Relaxed surfaces of PdZnB2O6 (R-3)

Miller indices refer to the conventional cell with roughly a = 4.7 Å, c = 14.5 Å. A slab's termination, or an adsorbate's site, needn't be the most stable one. Unless it was free, the lattice is the bulk crystal's, which may come from another functional.

A (0001) slab (12 B, 36 O, 6 Pd and 6 Zn atoms), relaxed in r2SCAN+rVV10:
60
Lattice="4.6423 0 0 0 8.0406 0 0 0 28.8733" pbc="T T F"
Zn 0.008 0.012 7.899
O 0.8 1.622 8.294
O 0.961 6.511 8.281
O 2.836 7.898 8.253
O 3.278 2.627 8.396
B 4.625 2.761 8.435
O 3.078 5.493 8.412
B 2.336 6.594 8.381
O 0.661 3.918 8.456
Pd 2.338 1.363 9.557
Pd 4.634 5.331 9.58
O 1.355 0.007 10.714
B 4.63 0 10.748
O 3.951 1.198 10.727
O 1.689 2.804 10.747
B 2.336 4.018 10.69
O 3.942 6.862 10.73
O 3.707 4.048 10.762
O 1.611 5.174 10.756
Zn 0.009 2.69 12.01
Zn 2.313 6.689 11.991
O 3.03 0.162 13.261
O 0.948 1.311 13.255
B 2.323 1.339 13.303
O 2.989 2.54 13.27
O 0.707 4.184 13.269
O 3.269 5.34 13.272
B 4.641 5.362 13.306
O 0.663 6.564 13.259
Pd 0 0 14.437
Pd 2.321 4.02 14.437
O 3.979 1.477 15.614
B 0.001 2.679 15.567
O 1.373 2.701 15.601
O 3.936 3.856 15.604
O 1.654 5.501 15.604
B 2.32 6.702 15.57
O 3.694 6.729 15.618
O 1.613 7.879 15.613
Zn 2.329 1.351 16.883
Zn 4.634 5.35 16.863
B 0.013 0 18.125
O 0.7 1.178 18.143
O 3.031 2.867 18.117
O 0.935 3.992 18.112
O 2.954 5.237 18.126
O 0.691 6.843 18.146
B 2.307 4.022 18.184
O 3.287 8.034 18.159
Pd 0.008 2.71 19.294
Pd 2.304 6.678 19.316
O 3.981 4.123 20.417
B 0.017 5.28 20.439
B 2.306 1.447 20.492
O 1.564 2.548 20.461
O 1.364 5.414 20.477
O 1.806 0.142 20.62
O 3.681 1.529 20.592
O 3.843 6.419 20.579
Zn 4.635 8.028 20.974

A (01-12) slab (6 B, 18 O, 3 Pd and 3 Zn atoms), relaxed in r2SCAN+rVV10:
30
Lattice="4.6423 0 0 0 5.5539 0 0 0 24.7623" pbc="T T F"
O 3.448 3.695 7.235
B 0.087 3.76 7.655
O 0.919 4.889 7.847
O 0.774 2.606 8.019
Pd 2.261 3.627 8.837
Zn 0.071 0.866 8.89
O 3.04 1.866 9.557
O 3.788 4.655 9.686
B 2.369 1.335 10.646
O 1.269 3.95 10.564
B 4.55 3.984 10.618
O 0.99 1.284 10.65
O 3.038 0.744 11.682
O 3.913 3.405 11.691
Pd 0 1.674 12.381
Zn 2.321 4.451 12.381
O 1.604 2.604 13.08
O 0.729 5.496 13.071
B 2.274 2.012 14.116
O 3.652 2.064 14.112
B 0.093 4.917 14.145
O 3.373 4.951 14.198
O 0.854 4.246 15.076
O 1.602 1.481 15.206
Zn 4.572 2.481 15.872
Pd 2.381 5.274 15.925
O 3.868 0.741 16.743
O 3.723 4.013 16.915
B 4.556 5.142 17.107
O 1.194 5.207 17.527

A (10-17) slab (24 B, 72 O, 12 Pd and 12 Zn atoms), relaxed in r2SCAN+rVV10:
120
Lattice="9.2845 0 0 -2.3211 10.567 0 0 0 25.4634" pbc="T T F"
O -0.733 3.825 7.191
O 3.959 3.853 7.192
O 1.359 4.794 7.479
O 6.088 4.829 7.681
B -0.037 4.883 7.678
B 4.743 4.853 7.691
Zn 2.336 6.342 7.781
O 0.821 0.446 7.966
O 5.433 0.437 8.021
O 4.145 6.064 8.13
Pd 2.39 3.167 8.166
Pd 7.013 3.186 8.179
O -0.587 6.019 8.193
B 0.129 1.455 8.487
O 3.372 1.48 8.494
B 4.771 1.47 8.53
O 8.019 1.466 8.476
O 1.569 7.662 8.874
O 6.26 7.534 8.989
O 0.747 2.532 9.134
Zn -0.072 10.402 9.109
Zn 4.632 10.432 9.106
O 5.388 2.538 9.173
O 3.707 8.582 9.42
O -0.948 8.565 9.453
B 2.339 8.643 9.493
B 6.954 8.565 9.522
O 7.643 4.047 9.818
O 3.026 4.067 9.824
Pd 0 6.856 9.886
Pd 4.679 6.88 9.912
O 1.649 9.672 10.069
O 6.297 9.657 10.069
O 0.951 5.132 10.314
B 6.966 5.17 10.275
B 2.313 5.135 10.354
O 5.605 5.175 10.369
O 1.622 0.517 10.924
O 6.266 0.518 10.927
Zn 0.024 3.324 10.864
Zn 4.68 3.348 10.884
O 3.018 6.177 10.872
O 7.71 6.156 10.867
O 3.694 1.561 11.394
O 8.338 1.555 11.384
B 2.322 1.567 11.456
B 6.968 1.565 11.458
O 0.655 7.636 11.654
O 5.306 7.624 11.661
Pd 2.304 10.412 11.82
Pd 6.949 10.404 11.817
O 1.669 2.676 11.93
O 6.315 2.673 11.941
B -0.005 8.7 12.202
O 3.259 8.697 12.225
B 4.634 8.695 12.197
O -1.383 8.697 12.253
O -0.696 4.133 12.664
O 3.943 4.149 12.665
Zn 2.303 6.938 12.725
Zn 6.982 6.918 12.738
O 0.696 9.723 12.799
O 5.342 9.707 12.799
O 1.383 5.159 13.21
O 6.026 5.159 13.238
B 0.005 5.156 13.261
B 4.651 5.16 13.266
O 0.652 0.613 13.534
O 5.291 0.616 13.522
Pd 6.981 3.444 13.644
Pd 2.336 3.452 13.646
O -0.655 6.22 13.809
O 3.978 6.232 13.802
B -0.001 1.722 14.007
B 4.638 1.724 14.006
O 3.268 1.734 14.08
O 7.911 1.728 14.069
O 0.699 2.772 14.539
O 5.34 2.771 14.537
O 1.575 7.7 14.596
O 6.267 7.679 14.591
Zn -0.024 10.532 14.6
Zn 4.605 10.508 14.579
O -0.951 8.724 15.149
O 3.679 8.681 15.094
B 6.972 8.721 15.11
B 2.319 8.686 15.189
O 2.988 4.199 15.394
O 7.635 4.184 15.395
Pd 0 7 15.578
Pd 4.606 6.976 15.552
O 1.642 9.809 15.646
O 6.258 9.789 15.64
B 2.33 5.291 15.942
B 6.945 5.213 15.97
O 0.948 5.291 16.01
O 5.578 5.273 16.043
O 1.575 0.757 16.329
O 6.218 0.751 16.291
Zn 4.653 3.424 16.357
Zn 0.072 3.454 16.355
O 3.024 6.322 16.475
O 7.716 6.194 16.589
B 6.835 1.819 16.933
B 2.192 1.834 16.977
O 3.587 1.822 16.988
O 8.233 1.809 16.969
Pd 4.593 0.102 17.284
Pd 9.216 0.121 17.297
O 0.587 7.837 17.27
O 5.14 7.792 17.333
O 6.172 2.852 17.442
O 1.5 2.843 17.497
Zn 6.949 7.514 17.683
B 0.037 8.973 17.785
O 3.196 9.026 17.783
B 4.542 9.003 17.773
O -1.359 9.062 17.985
O 0.733 10.03 18.273
O 5.326 10.003 18.271

A (10-14) slab (8 B, 24 O, 4 Pd and 4 Zn atoms), relaxed in r2SCAN+rVV10:
40
Lattice="4.6423 0 0 0 7.2386 0 0 0 24.0656" pbc="T T F"
O 0.775 1.571 7.167
O 3.947 5.121 7.234
B 0.115 2.463 7.895
O 3.353 2.501 7.869
O 1.392 6.037 7.917
Zn 2.27 0.692 8.041
Pd 2.377 4.25 8.015
B 0.011 6.011 7.983
O 0.741 3.347 8.778
O 3.969 6.937 8.775
O 2.997 4.582 9.852
O 1.617 0.889 9.977
O 0.931 5.481 10.642
B 2.295 5.5 10.618
Pd 4.624 -0.001 10.661
O 3.69 1.767 10.697
Zn 0.029 3.599 10.657
B 2.318 1.756 10.772
O 3.022 6.315 11.44
O 1.666 2.687 11.539
O 0.655 0.29 12.526
O 3.941 3.901 12.625
B 0.003 1.221 13.293
O 3.274 1.211 13.368
Pd 2.339 2.978 13.405
B 0.026 4.715 13.448
O 1.39 4.735 13.424
Zn 2.292 6.617 13.408
O 0.704 2.089 14.088
O 3.967 5.634 14.214
O 2.994 3.279 15.291
O 1.58 6.869 15.287
Zn 0.051 2.285 16.024
O 0.929 4.179 16.149
B 2.31 4.205 16.082
Pd 4.587 5.966 16.051
B 2.206 0.514 16.171
O 3.61 0.476 16.196
O 3.017 5.094 16.831
O 1.546 1.406 16.899

A (0001) slab (20 B, 60 O, 10 Pd and 10 Zn atoms), relaxed in r2SCAN+rVV10 with the first 38 atoms held:
100
Lattice="4.6423 0 0 0 8.0406 0 0 0 38.6021" pbc="T T F"
O 3.977 1.479 15.608
B 0 2.68 15.569
O 1.373 2.704 15.608
O 3.935 3.857 15.608
O 1.656 5.499 15.608
B 2.321 6.701 15.569
O 3.694 6.725 15.608
O 1.614 7.878 15.608
Zn 2.321 1.34 16.869
Zn 0 5.36 16.869
O 0.666 1.201 18.13
O 3.029 2.843 18.13
O 0.948 3.996 18.13
O 2.987 5.221 18.13
O 0.707 6.864 18.13
O 3.269 8.016 18.13
B 0 0 18.169
B 2.321 4.02 18.169
Pd 0 2.68 19.301
Pd 2.321 6.701 19.301
B 2.321 1.34 20.433
B 0 5.36 20.433
O 1.656 0.139 20.473
O 3.694 1.364 20.473
O 1.614 2.517 20.473
O 3.977 4.159 20.473
O 1.373 5.385 20.473
O 3.935 6.537 20.473
Zn 0 0 21.733
Zn 2.321 4.02 21.733
O 0.707 1.503 22.994
B 0 2.68 23.034
O 3.269 2.656 22.994
O 0.666 3.881 22.994
O 3.029 5.524 22.994
O 0.948 6.676 22.994
B 2.321 6.701 23.034
O 2.987 7.902 22.994
Zn 0.007 0.012 7.902
O 0.799 1.622 8.296
O 0.961 6.511 8.282
O 2.835 7.898 8.255
O 3.278 2.627 8.397
B 4.625 2.761 8.436
O 3.077 5.492 8.414
B 2.335 6.594 8.382
O 0.66 3.918 8.458
Pd 2.337 1.363 9.559
Pd 4.633 5.331 9.581
O 1.354 0.007 10.716
B 4.629 0 10.749
O 3.951 1.198 10.728
O 1.688 2.804 10.748
B 2.336 4.018 10.691
O 3.941 6.862 10.731
O 3.707 4.048 10.762
O 1.61 5.173 10.758
Zn 0.009 2.691 12.011
Zn 2.312 6.689 11.991
O 3.03 0.163 13.258
O 0.949 1.313 13.256
B 2.323 1.34 13.302
O 2.988 2.541 13.269
O 0.706 4.184 13.272
O 3.268 5.338 13.271
B 4.641 5.361 13.307
O 0.663 6.563 13.26
Pd 4.642 0 14.435
Pd 2.322 4.02 14.438
Pd 2.321 1.34 24.164
Pd 0.001 5.36 24.167
B 0.002 0 25.295
O 1.374 0.023 25.331
O 3.936 1.177 25.33
O 1.654 2.82 25.334
B 2.319 4.021 25.3
O 3.693 4.047 25.346
O 1.612 5.198 25.344
O 3.979 6.839 25.342
Zn 4.634 2.669 26.591
Zn 2.33 6.712 26.611
O 3.032 0.187 27.844
O 0.935 1.312 27.84
B 2.307 1.342 27.912
O 2.954 2.557 27.854
O 0.692 4.162 27.874
B 0.014 5.361 27.853
O 3.288 5.354 27.887
O 0.701 6.539 27.871
Pd 0.009 0.03 29.021
Pd 2.305 3.998 29.043
O 3.982 1.443 30.144
B 0.018 2.6 30.166
O 1.364 2.734 30.205
B 2.307 6.807 30.22
O 1.565 7.909 30.189
O 3.843 3.739 30.306
O 1.807 5.503 30.347
O 3.682 6.89 30.32
Zn 4.636 5.348 30.7
